Relaxed structures: InAl3C3

In InAl3C3, one In atom in 4 was replaced by Sn or Pb. All runs used one cell of 28 atoms, in which the atoms and the lattice relaxed.

Sn substituting for In in InAl3C3 (P-6m2), 1 in 4, relaxed in PBEsol (VASP):
{"group": "P-6m2", "cell": {"a": 6.801, "c": 9.434}, "sites": [["Al", "1e", "2/3", "1/3", 0], ["Al", "2h", "1/3", "2/3", 0.2258], ["Al", "3j", 0.1672, 0.3344, 0], ["Al", "6n", 0.3361, 0.1681, 0.2255], ["C", "1c", "1/3", "2/3", 0], ["C", "2g", 0, 0, 0.2794], ["C", "3j", 0.3321, 0.166, 0], ["C", "6n", 0, 0.5, 0.2773], ["In", "3k", 0.5003, 0.0006, 0.5], ["Sn", "1b", 0, 0, 0.5]]}

Pb substituting for In in InAl3C3 (P-6m2), 1 in 4, relaxed in PBEsol (VASP):
{"group": "P-6m2", "cell": {"a": 6.804, "c": 9.479}, "sites": [["Al", "1e", "2/3", "1/3", 0], ["Al", "2h", "1/3", "2/3", 0.2258], ["Al", "3j", 0.167, 0.3339, 0], ["Al", "6n", 0.3374, 0.1687, 0.2241], ["C", "1c", "1/3", "2/3", 0], ["C", "2g", 0, 0, 0.2711], ["C", "3j", 0.3331, 0.1666, 0], ["C", "6n", 0.0001, 0.5001, 0.2779], ["In", "3k", 0.5004, 0.0008, 0.5], ["Pb", "1b", 0, 0, 0.5]]}
